Relaxed structures from a DFT study of these cases:
- tetrakis(ethylmethylamido)hafnium adsorbed on a full inhibitor layer of trimethoxy(propyl)silane (bound by Si(nPr)(OMe)3 + H* → SiC5H13O2* + CH4O; 2.8 per nm²) on amorphous SiO2 with 4.1 OH per nm²
- the reaction O-[C5H13O2Si]* + Hf(NEtMe)4 → O-Hf(NEtMe)3* + [C5H13O2Si]NEtMe (Hf(NEtMe)4 = tetrakis(ethylmethylamido)hafnium) at a full inhibitor layer of trimethoxy(propyl)silane (bound by Si(nPr)(OMe)3 + H* → SiC5H13O2* + CH4O; 2.8 per nm²) on amorphous SiO2 with 4.1 OH per nm²
- the reaction O-H* + Hf(NEtMe)4 → O-Hf(NEtMe)3* + HNEtMe (Hf(NEtMe)4 = tetrakis(ethylmethylamido)hafnium) at a full inhibitor layer of trimethoxy(propyl)silane (bound by Si(nPr)(OMe)3 + H* → SiC5H13O2* + CH4O; 2.8 per nm²) on amorphous SiO2 with 4.1 OH per nm²
- tetrakis(ethylmethylamido)hafnium adsorbed on a full inhibitor layer of trimethoxy(propyl)silane (bound by Si(nPr)(OMe)3 + H* → SiC5H13O2* + CH4O; 2.8 per nm²), less one molecule per cell, on amorphous SiO2 with 4.1 OH per nm²
- the reaction O-H* + Hf(NEtMe)4 → O-Hf(NEtMe)3* + HNEtMe (Hf(NEtMe)4 = tetrakis(ethylmethylamido)hafnium) at a full inhibitor layer of trimethoxy(propyl)silane (bound by Si(nPr)(OMe)3 + H* → SiC5H13O2* + CH4O; 2.8 per nm²), less one molecule per cell, on amorphous SiO2 with 4.1 OH per nm²
- the reaction O-[C5H13O2Si]* + Hf(NEtMe)4 → O-Hf(NEtMe)3* + [C5H13O2Si]NEtMe (Hf(NEtMe)4 = tetrakis(ethylmethylamido)hafnium) at a full inhibitor layer of trimethoxy(propyl)silane (bound by Si(nPr)(OMe)3 + H* → SiC5H13O2* + CH4O; 2.8 per nm²), less one molecule per cell, on amorphous SiO2 with 4.1 OH per nm²

They can include metastable forms and reference structures, such as a clean host or a free molecule. Learned potentials proposed many of the starting structures, and made any amorphous part.

A slab (C32H92HfN4O68Si33), relaxed in r2SCAN+rVV10 with the first 34 atoms held:
230
Lattice="12.0481 0 0 -0.1842 12.0409 0 0 0 35" pbc="T T F"
H 6.495 8.504 6
H 1.397 2.37 6.221
H 5.891 4.253 6.189
H 11.44 11.547 6.236
O 0.269 11.591 6.618
O 0.771 2.226 6.933
O 8.161 3.645 7.092
H 10.633 4.226 7.212
Si 6.606 3.958 7.436
Si 6.571 8.685 7.449
Si 0.771 0.764 7.654
O 7.192 10.182 7.743
H 2.94 4.14 7.884
Si 9.444 3.98 8.027
O 5.941 2.668 8.147
O 7.549 7.546 8.092
O 5.076 8.57 8.086
O 2.237 0.405 8.21
O 6.488 5.182 8.481
O 9.145 0.083 8.704
O 11.695 0.874 8.784
O 9.067 5.368 8.81
O 3.884 10.753 8.875
O 9.703 2.679 8.951
Si 7.654 6.183 8.968
Si 7.948 10.878 9.001
Si 3.326 0.06 9.346
Si 10.2 1.178 9.301
Si 4.285 9.267 9.312
O 8.806 9.659 9.647
O 2.968 8.441 9.835
O 6.863 11.426 10.101
O 5.329 9.28 10.562
O 2.308 11.819 10.685
Si 3.022 4.303 9.331
O 3.029 5.897 9.478
O 4.474 1.162 9.663
Si 5.366 2.512 9.662
O 4.385 3.741 9.994
O 1.803 3.606 10.144
O 7.309 6.464 10.519
Si 2.846 7.027 10.588
O 6.561 2.625 10.768
O 10.346 1.084 10.902
Si 9.196 9.475 11.217
O 1.404 6.78 11.295
O 10.667 10.038 11.487
O 11.752 3.261 11.564
O 4.122 7.049 11.606
Si 1.322 3.325 11.667
O 9.019 7.96 11.725
Si 7.108 11.473 11.717
O 9.073 3.158 11.822
Si 10.493 2.324 11.933
Si 4.976 8.411 11.922
O 7.953 0.855 12.046
Si 7.609 2.424 11.985
Si 7.67 7.086 11.965
Si 1.981 0.306 12.117
O 8.164 10.339 12.102
O 1.987 1.936 12.205
O 0.29 11.859 12.325
O 6.409 7.972 12.52
O 1.746 4.575 12.64
Si 1.188 6.112 12.769
Si 11.399 10.642 12.795
O 5.887 11.297 12.769
O 3.999 9.29 12.864
O 7.972 5.954 13.049
O 2.707 11.626 13.239
O 0.242 9.393 13.311
O 10.749 1.825 13.433
O 11.747 6.051 13.408
O 7.079 2.811 13.459
H 9.311 3.901 13.57
O 1.937 7.206 13.725
Si 3.326 10.302 13.935
O 10.35 11.287 13.863
Si 1.116 8.5 14.34
Si 5.891 11.369 14.415
Si 10.268 0.725 14.524
H 4.475 3.218 14.532
O 9.271 4.214 14.483
H 5.345 4.768 14.451
Si 8.563 5.673 14.542
H 4.507 7.743 14.738
O 8.722 1.089 14.844
Si 7.349 1.96 14.845
H 3.6 4.732 14.818
O 6.16 0.857 14.877
Si 11.308 6.467 14.948
O 9.725 6.772 14.893
O 2.269 9.499 14.864
O 4.464 10.819 14.938
C 4.553 4.22 14.967
H 1.431 2.305 15.1
O 7.008 10.442 15.112
H 9.612 9.334 15.306
H 2.528 0.928 15.387
O 0.065 7.838 15.37
O 7.433 5.709 15.676
C 2.082 1.82 15.837
H 7.037 6.598 15.844
C 4.817 7.663 15.78
O 11.107 0.866 15.876
O 6.199 7.996 15.908
O 11.704 5.321 15.997
H 2.882 2.508 16.107
O 7.167 2.881 16.133
H 4.686 6.631 16.1
O 4.805 4.169 16.364
H 4.192 8.314 16.394
Si 6.846 9.428 16.402
C 9.542 9.547 16.371
H 9.942 3.166 16.548
H 9.611 10.625 16.526
O 0.347 10.973 16.719
O 8.328 9.041 16.915
H 10.373 9.066 16.882
O 1.366 1.5 17.019
H 2.245 6.763 17.017
Si 0.1 0.477 17.075
Si 5.966 3.339 17.162
H 4.906 1.129 17.267
H 1.985 4.181 17.366
H 2.186 10.302 17.414
H 4.804 10.322 17.448
C 9.775 3.558 17.549
H 9.079 4.398 17.485
H 0.845 9.133 17.477
Si 11.898 5.204 17.64
H 9.427 6.797 17.593
C 1.118 10.18 17.618
H 8.926 0.116 17.838
H 3.539 5.889 17.805
H 5.738 6.109 17.813
C 5.824 10.107 17.785
C 2.503 6.21 17.931
C 5.271 1.85 18.009
C 1.624 4.957 18.048
O 11.015 3.936 18.15
H 6.239 11.073 18.091
H 9.317 2.789 18.17
O 6.553 4.278 18.348
O 11.385 6.605 18.309
H 6.094 1.348 18.539
H 3.328 2.673 18.466
H 7.37 6.165 18.496
C 10.012 6.924 18.509
C 6.4 5.666 18.556
H 5.323 8.201 18.668
H 0.928 10.446 18.663
C 11.512 0.61 18.807
H 9.944 7.972 18.8
H 10.522 10.631 18.886
C 8.859 11.995 18.915
H 3.257 0.233 19.03
H 11.168 1.634 18.984
C 4.155 2.198 18.999
H 3.008 8.037 18.992
C 5.79 9.142 18.98
H 1.712 4.529 19.053
C 2.404 7.137 19.135
H 8.166 11.206 19.217
H 9.59 6.312 19.31
H 1.373 7.443 19.315
H 6.812 8.884 19.278
C 10.29 11.625 19.285
H 0.376 0.524 19.412
H 8.74 0.879 19.415
H 5.974 5.833 19.55
C 3.632 0.976 19.739
H 4.525 2.935 19.721
H 4.031 10.034 19.881
H 8.38 4.299 19.965
H 2.767 6.635 20.036
C 5.032 9.706 20.173
H 4.425 0.508 20.327
H 2.818 1.237 20.416
H 10.351 11.529 20.374
H 0.341 3.361 20.637
H 10.017 4.392 20.63
H 11.534 8.17 20.645
H 5.55 10.574 20.589
H 9.139 2.879 20.706
H 9.234 8.703 20.742
C 9.014 3.969 20.797
H 4.92 8.964 20.965
H 6.918 2.223 21.136
H 7.548 6.942 21.198
H 0.893 1.846 21.359
C 0.749 2.912 21.546
H 6.472 4.623 21.545
H 1.73 3.352 21.74
C 11.478 7.885 21.707
C 9.129 8.308 21.768
H 6.983 8.51 21.801
H 0.218 7.15 21.882
C 7.734 7.73 21.932
N 10.175 7.345 22.043
N 8.487 4.376 22.089
C 6.748 2.584 22.153
C 7.087 4.068 22.278
H 11.713 8.786 22.297
H 5.695 2.412 22.39
H 9.243 9.187 22.429
H 10.88 2.659 22.473
C 11.845 3.114 22.719
H 7.358 1.987 22.835
H 7.585 7.301 22.929
Hf 9.877 5.546 22.996
N 11.623 4.502 23.077
H 1.579 5.238 23.151
H 6.793 4.429 23.269
H 0.182 2.565 23.596
C 0.689 5.105 23.782
H 0.414 6.099 24.154
H 9.181 8.099 24.554
H 8.686 3.336 24.713
H 0.989 4.504 24.655
N 9.239 6.021 24.887
H 10.357 3.503 25.267
C 8.997 7.374 25.349
C 9.312 3.635 25.559
H 7.96 7.506 25.697
C 9.037 5.072 25.967
H 9.654 7.636 26.192
H 8 5.153 26.336
H 9.103 2.955 26.386
H 9.679 5.335 26.824

A slab (C32H92HfN4O68Si33), relaxed in r2SCAN+rVV10 with the first 34 atoms held:
230
Lattice="12.0481 0 0 -0.1842 12.0409 0 0 0 35" pbc="T T F"
H 6.495 8.504 6
H 1.397 2.37 6.221
H 5.891 4.253 6.189
H 11.44 11.547 6.236
O 0.269 11.591 6.618
O 0.771 2.226 6.933
O 8.161 3.645 7.092
H 10.633 4.226 7.212
Si 6.606 3.958 7.436
Si 6.571 8.685 7.449
Si 0.771 0.764 7.654
O 7.192 10.182 7.743
H 2.94 4.14 7.884
Si 9.444 3.98 8.027
O 5.941 2.668 8.147
O 7.549 7.546 8.092
O 5.076 8.57 8.086
O 2.237 0.405 8.21
O 6.488 5.182 8.481
O 9.145 0.083 8.704
O 11.695 0.874 8.784
O 9.067 5.368 8.81
O 3.884 10.753 8.875
O 9.703 2.679 8.951
Si 7.654 6.183 8.968
Si 7.948 10.878 9.001
Si 3.326 0.06 9.346
Si 10.2 1.178 9.301
Si 4.285 9.267 9.312
O 8.806 9.659 9.647
O 2.968 8.441 9.835
O 6.863 11.426 10.101
O 5.329 9.28 10.562
O 2.308 11.819 10.685
Si 3.014 4.304 9.327
O 3.032 5.899 9.467
O 4.47 1.161 9.66
Si 5.358 2.513 9.659
O 4.372 3.738 9.992
O 1.788 3.617 10.139
O 7.316 6.467 10.516
Si 2.853 7.025 10.58
O 6.54 2.623 10.768
O 10.352 1.101 10.906
Si 9.191 9.485 11.22
O 1.405 6.779 11.277
O 10.656 10.067 11.494
O 11.738 3.286 11.569
O 4.126 7.044 11.6
O 9.039 3.182 11.747
Si 1.31 3.333 11.662
O 9.027 7.969 11.731
Si 7.107 11.489 11.716
Si 10.45 2.372 11.911
Si 4.992 8.398 11.923
Si 7.599 2.449 11.979
Si 7.695 7.066 11.964
Si 1.986 0.313 12.115
O 7.944 0.873 12.053
O 8.157 10.348 12.102
O 1.983 1.945 12.199
O 0.29 11.882 12.34
O 6.422 7.937 12.521
O 1.741 4.581 12.638
Si 1.186 6.119 12.751
Si 11.383 10.677 12.801
O 5.881 11.301 12.762
O 4.02 9.271 12.879
O 8.041 5.906 13.008
O 2.717 11.625 13.232
O 0.214 9.421 13.325
O 10.691 1.904 13.435
O 7.043 2.829 13.448
O 11.742 6.06 13.386
O 1.922 7.225 13.705
Si 3.339 10.3 13.929
O 10.336 11.34 13.863
H 10.05 3.905 14.304
Si 1.109 8.52 14.325
Si 5.895 11.37 14.407
Si 10.23 0.777 14.513
H 5.295 4.842 14.492
Si 8.569 5.62 14.521
H 4.435 3.289 14.584
O 9.184 4.124 14.656
Si 7.311 1.986 14.832
O 6.144 0.857 14.869
O 8.686 1.115 14.854
H 3.552 4.798 14.87
Si 11.321 6.482 14.93
O 9.732 6.716 14.874
H 4.349 7.594 14.905
O 2.265 9.51 14.853
O 4.472 10.812 14.939
C 4.509 4.293 15.015
H 1.396 2.331 15.064
O 7.02 10.438 15.091
H 9.645 9.255 15.33
H 2.54 1.007 15.421
O 0.065 7.85 15.362
O 7.369 5.71 15.576
H 6.962 6.601 15.698
C 2.05 1.898 15.83
O 11.073 0.96 15.859
O 11.771 5.298 15.927
C 4.757 7.635 15.916
O 6.135 8.006 15.867
H 2.817 2.627 16.088
O 7.085 2.891 16.128
O 4.773 4.248 16.412
H 4.688 6.645 16.365
Si 6.83 9.411 16.369
C 9.55 9.436 16.4
H 4.174 8.345 16.505
H 9.665 10.504 16.587
O 0.313 11.068 16.689
H 10.335 8.893 16.921
O 8.296 8.968 16.887
O 1.325 1.594 17.012
Si 0.061 0.567 17.059
H 9.571 2.845 17.053
H 2.258 6.73 17.072
Si 5.912 3.357 17.177
H 4.768 1.182 17.26
H 9.122 4.536 17.308
H 0.858 9.224 17.388
H 4.785 10.271 17.442
H 2.159 10.437 17.405
H 8.953 0.081 17.568
H 1.875 4.205 17.559
Si 11.787 5.225 17.58
C 1.09 10.273 17.577
C 5.831 10.147 17.743
C 9.608 3.67 17.763
H 7.459 6.03 17.93
H 6.196 11.163 17.925
C 5.152 1.885 18.008
O 11.026 6.621 17.983
O 10.965 3.936 18.118
H 3.432 5.913 18.078
C 2.392 6.251 18.051
C 1.477 5.027 18.163
H 3.243 2.797 18.432
O 6.548 4.217 18.394
H 5.945 1.35 18.549
H 5.77 6.133 18.472
C 6.719 5.604 18.61
H 0.865 10.493 18.626
C 8.97 0.061 18.662
H 9.056 3.399 18.661
C 11.445 0.704 18.78
H 11.128 1.739 18.939
H 9.553 7.654 18.945
H 5.478 8.331 18.861
H 10.429 10.741 18.922
H 3.047 0.363 19.026
H 8.642 1.046 19.001
C 4.037 2.286 18.982
H 2.822 8.14 19.042
C 5.921 9.319 19.031
H 8.051 11.368 18.997
H 1.471 4.652 19.193
C 10.287 6.878 19.168
C 2.166 7.272 19.159
H 1.134 7.63 19.167
C 10.164 11.763 19.215
H 6.973 9.135 19.272
H 0.28 0.583 19.42
H 9.759 5.984 19.516
H 7.052 5.74 19.642
C 3.434 1.105 19.729
H 4.428 3.012 19.702
H 10.947 7.224 19.971
H 4.175 10.159 20.006
H 2.375 6.831 20.137
C 5.235 9.988 20.213
H 7.389 2.827 20.3
H 10.104 11.755 20.309
H 4.18 0.614 20.358
H 2.608 1.422 20.371
H 5.688 10.961 20.419
H 11.344 4.442 20.697
H 8.667 3.91 20.842
H 8.939 2.177 20.909
H 5.648 6.886 20.948
H 7.809 7.832 20.924
C 8.171 2.949 21.064
H 5.312 9.382 21.118
H 5.466 4.417 21.245
H 0.646 3.527 21.371
H 7.83 0.267 21.636
C 11.965 4.312 21.586
H 3.982 5.245 21.747
H 0.468 5.239 21.761
C 5.771 6.437 21.946
H 5.913 1.829 21.997
C 5.04 5.106 21.978
C 7.883 7.555 21.987
H 8.947 7.469 22.224
N 7.182 6.316 22.264
N 7.63 2.959 22.41
C 7.464 0.483 22.643
H 10.574 3.002 22.564
H 5.287 7.145 22.644
H 7.477 8.4 22.566
C 6.764 1.839 22.702
C 11.107 3.931 22.789
H 6.591 11.723 22.922
H 5.104 4.631 22.962
H 11.309 6.723 23.149
Hf 8.101 4.747 23.229
N 10.134 4.937 23.179
H 8.317 0.459 23.325
H 11.765 3.707 23.646
H 6.343 1.99 23.701
C 10.726 6.088 23.831
H 9.948 6.724 24.27
H 11.395 5.787 24.653
H 5.919 6.226 24.745
H 8.74 2.391 25.061
N 7.387 4.772 25.148
H 9.899 3.637 25.542
C 6.285 5.615 25.572
C 9.03 3.064 25.874
H 5.442 5.019 25.953
C 7.882 3.981 26.26
H 6.586 6.299 26.38
H 9.332 2.45 26.723
H 7.057 3.375 26.671
H 8.204 4.643 27.081

A slab (C32H92HfN4O68Si33), relaxed in r2SCAN+rVV10 with the first 34 atoms held:
230
Lattice="12.0481 0 0 -0.1842 12.0409 0 0 0 35" pbc="T T F"
H 6.495 8.504 6
H 1.397 2.37 6.221
H 5.891 4.253 6.189
H 11.44 11.547 6.236
O 0.269 11.591 6.618
O 0.771 2.226 6.933
O 8.161 3.645 7.092
H 10.633 4.226 7.212
Si 6.606 3.958 7.436
Si 6.571 8.685 7.449
Si 0.771 0.764 7.654
O 7.192 10.182 7.743
H 2.94 4.14 7.884
Si 9.444 3.98 8.027
O 5.941 2.668 8.147
O 7.549 7.546 8.092
O 5.076 8.57 8.086
O 2.237 0.405 8.21
O 6.488 5.182 8.481
O 9.145 0.083 8.704
O 11.695 0.874 8.784
O 9.067 5.368 8.81
O 3.884 10.753 8.875
O 9.703 2.679 8.951
Si 7.654 6.183 8.968
Si 7.948 10.878 9.001
Si 3.326 0.06 9.346
Si 10.2 1.178 9.301
Si 4.285 9.267 9.312
O 8.806 9.659 9.647
O 2.968 8.441 9.835
O 6.863 11.426 10.101
O 5.329 9.28 10.562
O 2.308 11.819 10.685
Si 3.012 4.305 9.328
O 3.02 5.899 9.472
O 4.469 1.163 9.66
Si 5.357 2.515 9.659
O 4.372 3.741 9.991
O 1.787 3.613 10.137
O 7.32 6.463 10.519
Si 2.848 7.027 10.584
O 6.539 2.624 10.768
O 10.354 1.103 10.906
Si 9.192 9.484 11.22
O 1.401 6.784 11.288
O 10.658 10.067 11.492
O 11.738 3.29 11.571
O 4.124 7.043 11.6
O 9.038 3.186 11.744
Si 1.31 3.334 11.661
O 9.028 7.969 11.732
Si 7.109 11.49 11.715
Si 10.45 2.376 11.908
Si 4.991 8.397 11.921
Si 7.6 2.45 11.977
Si 7.697 7.065 11.967
Si 1.988 0.313 12.116
O 7.946 0.874 12.052
O 8.158 10.348 12.101
O 1.982 1.946 12.198
O 0.294 11.879 12.348
O 6.42 7.935 12.521
O 1.745 4.583 12.635
Si 1.188 6.119 12.761
Si 11.38 10.675 12.802
O 5.883 11.302 12.759
O 4.02 9.272 12.877
O 8.042 5.911 13.018
O 2.726 11.629 13.23
O 0.207 9.418 13.331
O 10.684 1.909 13.433
O 7.046 2.831 13.445
O 11.751 6.049 13.413
O 1.924 7.229 13.71
Si 3.344 10.303 13.927
O 10.326 11.342 13.854
H 10.027 3.905 14.302
Si 1.11 8.523 14.329
Si 5.9 11.37 14.404
Si 10.225 0.778 14.508
H 4.424 3.35 14.533
H 5.331 4.879 14.462
Si 8.568 5.637 14.537
O 9.177 4.138 14.685
Si 7.307 1.992 14.833
H 3.583 4.886 14.816
O 2.268 9.514 14.85
O 6.143 0.857 14.867
O 8.686 1.124 14.864
O 9.734 6.733 14.878
H 4.377 7.672 14.926
O 4.479 10.809 14.939
H 1.278 2.247 14.951
C 4.522 4.35 14.971
Si 11.321 6.487 14.951
O 7.032 10.441 15.082
H 2.659 1.181 15.333
O 0.072 7.854 15.374
H 9.685 9.304 15.368
O 7.372 5.737 15.595
C 2.01 1.974 15.72
H 6.973 6.629 15.736
O 11.082 0.952 15.847
H 2.624 2.848 15.942
C 4.764 7.683 15.947
O 6.149 8.03 15.937
O 11.749 5.316 15.973
O 7.067 2.901 16.122
O 4.765 4.289 16.371
H 4.669 6.684 16.37
Si 6.853 9.448 16.388
C 9.575 9.478 16.438
H 4.181 8.391 16.541
H 9.68 10.546 16.635
O 0.331 11.044 16.654
O 1.371 1.573 16.922
O 8.317 8.999 16.905
Si 0.105 0.553 17.011
H 10.356 8.935 16.968
H 2.247 6.694 17.087
H 9.433 2.906 17.237
Si 5.887 3.392 17.152
H 4.741 1.213 17.256
H 9.089 4.635 17.373
H 0.885 9.208 17.369
H 2.178 10.431 17.39
H 4.823 10.35 17.453
H 8.994 0.176 17.599
H 1.808 4.185 17.629
Si 11.753 5.26 17.626
C 1.108 10.259 17.553
C 5.873 10.238 17.745
C 9.536 3.778 17.882
H 6.243 11.261 17.884
C 5.105 1.938 17.994
H 7.427 6.099 18.016
O 11.01 6.667 18.016
H 3.413 5.865 18.092
C 2.382 6.228 18.073
O 10.916 3.987 18.185
C 1.435 5.032 18.217
H 3.163 2.804 18.319
O 6.524 4.259 18.364
H 5.687 6.158 18.365
H 5.885 1.422 18.572
C 6.626 5.648 18.607
H 0.87 10.484 18.599
C 9.036 0.186 18.692
C 11.531 0.727 18.74
H 8.991 3.61 18.812
H 11.245 1.776 18.869
C 3.961 2.367 18.921
H 9.405 7.533 18.943
H 5.589 8.446 18.924
H 10.444 10.799 18.944
H 8.773 1.197 19.009
H 2.87 8.121 19.032
H 3.03 0.423 19.09
C 5.983 9.461 19.062
H 8.087 11.544 19.066
C 10.282 6.936 19.207
C 2.192 7.272 19.166
H 1.169 7.657 19.174
C 10.227 11.837 19.221
H 1.424 4.68 19.255
H 7.041 9.335 19.314
H 0.373 0.601 19.369
H 4.311 3.162 19.591
C 3.383 1.225 19.744
H 6.839 5.78 19.67
H 9.952 6.016 19.705
H 10.903 7.507 19.906
H 4.196 10.268 19.99
H 2.395 6.839 20.15
C 5.258 10.136 20.216
H 10.192 11.856 20.316
H 4.133 0.802 20.417
H 2.538 1.562 20.351
H 5.675 11.129 20.406
H 7.423 3.435 20.602
H 9.947 2.927 20.707
H 7.357 7.7 20.702
H 7.745 1.727 20.908
H 6.085 2.354 20.975
H 5.252 6.706 21.041
H 5.338 9.553 21.136
H 11.464 2.191 21.218
C 7.133 2.581 21.229
H 11.629 4.663 21.302
C 10.615 2.786 21.56
H 5.012 4.307 21.691
C 7.615 7.453 21.741
H 8.702 7.355 21.788
C 11.093 4.118 22.1
C 5.516 6.378 22.062
N 6.956 6.234 22.174
H 10.075 2.223 22.324
H 3.675 5.286 22.311
H 7.315 0.08 22.446
C 4.75 5.108 22.385
H 11.016 6.816 22.449
H 7.325 8.319 22.359
N 7.282 2.887 22.639
N 10.024 4.939 22.625
H 5.174 7.194 22.726
H 11.842 3.941 22.893
Hf 8.032 4.724 23.065
H 5.622 1.754 23.236
C 10.557 6.16 23.206
C 7.375 0.521 23.444
H 4.959 4.754 23.4
C 6.687 1.884 23.501
H 8.431 0.611 23.709
H 9.774 6.741 23.709
H 11.328 5.945 23.963
H 6.719 11.865 24.141
H 6.709 2.26 24.529
H 6.2 6.371 24.833
H 9.139 2.597 24.984
H 10.333 3.9 25.043
N 7.754 4.973 25.074
C 9.573 3.373 25.624
C 6.754 5.866 25.627
C 8.504 4.326 26.134
H 6.03 5.324 26.256
H 7.21 6.644 26.259
H 10.067 2.874 26.459
H 7.807 3.772 26.786
H 8.975 5.086 26.781

A slab (C32H92HfN4O68Si33), relaxed in r2SCAN+rVV10 with the first 34 atoms held:
230
Lattice="12.0481 0 0 -0.1842 12.0409 0 0 0 35" pbc="T T F"
H 6.495 8.504 6
H 1.397 2.37 6.221
H 5.891 4.253 6.189
H 11.44 11.547 6.236
O 0.269 11.591 6.618
O 0.771 2.226 6.933
O 8.161 3.645 7.092
H 10.633 4.226 7.212
Si 6.606 3.958 7.436
Si 6.571 8.685 7.449
Si 0.771 0.764 7.654
O 7.192 10.182 7.743
H 2.94 4.14 7.884
Si 9.444 3.98 8.027
O 5.941 2.668 8.147
O 7.549 7.546 8.092
O 5.076 8.57 8.086
O 2.237 0.405 8.21
O 6.488 5.182 8.481
O 9.145 0.083 8.704
O 11.695 0.874 8.784
O 9.067 5.368 8.81
O 3.884 10.753 8.875
O 9.703 2.679 8.951
Si 7.654 6.183 8.968
Si 7.948 10.878 9.001
Si 3.326 0.06 9.346
Si 10.2 1.178 9.301
Si 4.285 9.267 9.312
O 8.806 9.659 9.647
O 2.968 8.441 9.835
O 6.863 11.426 10.101
O 5.329 9.28 10.562
O 2.308 11.819 10.685
Si 3.008 4.305 9.332
O 3.013 5.898 9.488
O 4.479 1.162 9.669
Si 5.38 2.516 9.696
O 4.368 3.735 9.995
O 1.765 3.634 10.142
O 7.272 6.519 10.479
Si 2.839 7.03 10.598
O 10.334 1.093 10.906
O 6.499 2.643 10.905
Si 9.183 9.507 11.215
O 1.397 6.775 11.319
O 10.647 10.115 11.42
O 4.122 7.043 11.61
O 11.75 3.218 11.65
Si 1.317 3.33 11.669
O 9.046 7.987 11.714
Si 7.09 11.494 11.72
O 9.049 3.156 11.855
Si 7.718 7.071 11.913
Si 5.01 8.386 11.921
Si 10.45 2.31 11.972
Si 1.995 0.345 12.094
O 7.945 0.862 12.06
Si 7.595 2.43 12.122
O 8.134 10.343 12.109
O 2.061 1.972 12.182
O 0.27 11.989 12.28
O 6.443 7.909 12.517
O 1.746 4.575 12.653
Si 11.445 10.7 12.689
O 8.154 5.822 12.807
Si 1.172 6.099 12.792
O 5.846 11.356 12.754
O 4.042 9.27 12.873
O 0.426 9.488 13.016
O 2.702 11.636 13.207
O 10.637 1.784 13.485
O 11.757 5.992 13.495
O 7.234 2.766 13.675
H 5.653 4.545 13.664
O 1.9 7.218 13.737
H 4.149 3.602 13.795
O 10.425 11.217 13.848
Si 3.332 10.311 13.887
H 9.304 3.662 13.98
Si 1.101 8.591 14.176
C 4.834 4.274 14.323
Si 8.54 5.693 14.383
Si 5.842 11.419 14.401
Si 10.186 0.613 14.527
H 1.277 1.026 14.608
H 4.306 5.183 14.602
H 0.958 2.769 14.696
O 9.305 4.298 14.701
O 8.629 0.863 14.822
O 9.635 6.84 14.759
O 2.249 9.523 14.797
O 6.073 0.871 14.948
Si 11.219 6.652 14.912
H 4.019 7.373 14.891
O 4.423 10.842 14.921
H 2.595 2.129 15.017
C 1.524 1.948 15.141
Si 7.345 1.877 15.112
O 11.921 8.123 15.096
H 9.381 9.198 15.07
O 6.931 10.434 15.059
O 7.186 5.868 15.195
H 2.497 4.404 15.331
H 6.763 6.752 15.28
O 5.373 3.605 15.459
O 5.836 8.042 15.573
C 4.52 7.569 15.839
O 10.938 0.735 15.94
C 9.302 9.342 16.143
Si 6.63 9.327 16.23
H 2.174 5.839 16.306
O 11.672 5.879 16.259
C 2.394 4.77 16.352
H 4.574 6.643 16.416
H 3.935 8.305 16.392
H 9.354 10.409 16.355
H 2.708 11.553 16.418
O 1.215 1.833 16.523
O 7.43 2.389 16.63
O 8.094 8.768 16.643
H 10.13 8.842 16.634
O 0.66 11.229 16.605
H 3.996 1.364 16.73
H 1.562 4.249 16.822
Si 0.161 0.645 16.943
Si 4.864 3.612 17.007
H 7.628 4.724 17.049
H 8.647 0.184 17.14
H 9.842 2.654 17.074
O 3.575 4.604 17.112
C 1.99 11.104 17.104
H 1.532 7.97 17.228
H 2.226 10.048 17.216
H 9.938 4.386 17.332
H 4.582 10.04 17.335
H 6.704 6.154 17.505
C 4.481 1.877 17.567
H 5.413 1.302 17.681
H 0.129 8.883 17.669
C 5.612 9.895 17.673
C 10.101 3.414 17.808
Si 11.72 6.496 17.796
C 7.072 5.186 17.853
H 11.171 3.331 18.022
C 0.731 8.02 17.977
H 8.098 10.699 17.966
H 5.942 10.875 18.029
O 10.146 6.813 18.076
H 2.094 11.593 18.071
C 8.464 11.722 18.106
N 5.954 4.304 18.271
H 5.361 7.87 18.377
H 9.511 11.623 18.421
H 2.577 1.716 18.539
H 7.74 5.356 18.696
C 11.906 0.87 18.764
C 3.625 1.736 18.837
Hf 7.474 2.404 18.799
O 0.181 5.355 18.829
H 2.256 5.604 18.843
H 4.637 5.886 18.754
C 5.648 8.841 18.792
H 10.912 1.292 18.942
H 8.494 7.663 18.882
N 9.285 3.266 19.005
H 9.939 8.675 18.972
H 3.777 11.643 19.03
N 7.823 0.383 19.062
H 0.552 1.666 19.063
C 9.567 7.648 19.059
H 6.68 8.716 19.136
H 1.661 3.98 19.171
C 1.462 5.043 19.335
C 5.155 5.077 19.279
H 1.796 9.287 19.337
C 1.363 8.284 19.353
H 0.787 11.155 19.422
H 3.722 2.611 19.483
H 2.206 7.606 19.504
C 3.995 0.501 19.643
H 3.727 9.33 19.648
H 11.109 10.996 19.552
H 4.373 4.43 19.671
H 9.932 5.129 19.664
C -0.117 11.705 19.688
H 6.78 10.693 19.837
H 5.02 0.583 20.008
C 4.745 9.142 19.981
C 9.685 4.154 20.091
H 6.52 6.556 20.105
H 9.766 7.282 20.07
C 7.338 11.562 20.193
H 11.702 3.38 20.274
H 9.118 10.314 20.35
H 1.487 5.245 20.41
C 5.969 5.669 20.415
H 3.337 0.354 20.504
H 11.674 8.917 20.499
H 5.073 10.024 20.53
C 0.439 8.192 20.561
H -0.003 7.198 20.66
H 4.72 8.302 20.679
N 6.835 2.548 20.798
H 8.832 4.314 20.756
H 6.671 4.939 20.813
H 6.862 0.051 20.878
C 10.873 3.67 20.916
H 4.841 3.116 21.011
C 8.537 11.007 20.962
H 8.8 1.826 21.074
C 0.163 0.073 21.152
H 5.289 5.966 21.216
H 1.029 0.721 21.313
H 9.206 11.793 21.309
H 11.329 0.635 21.464
H 10.612 2.813 21.536
H 0.995 8.401 21.478
C 5.628 2.654 21.605
H 11.225 4.47 21.576
C 7.937 2.136 21.665
H 8.184 10.451 21.835
H 0.078 11.246 21.807
H 5.262 1.643 21.857
H 7.658 1.286 22.305
H 8.269 2.945 22.328
H 6.213 4.389 22.817
C 5.751 3.409 22.933
H 4.754 3.554 23.354
H 6.334 2.849 23.664
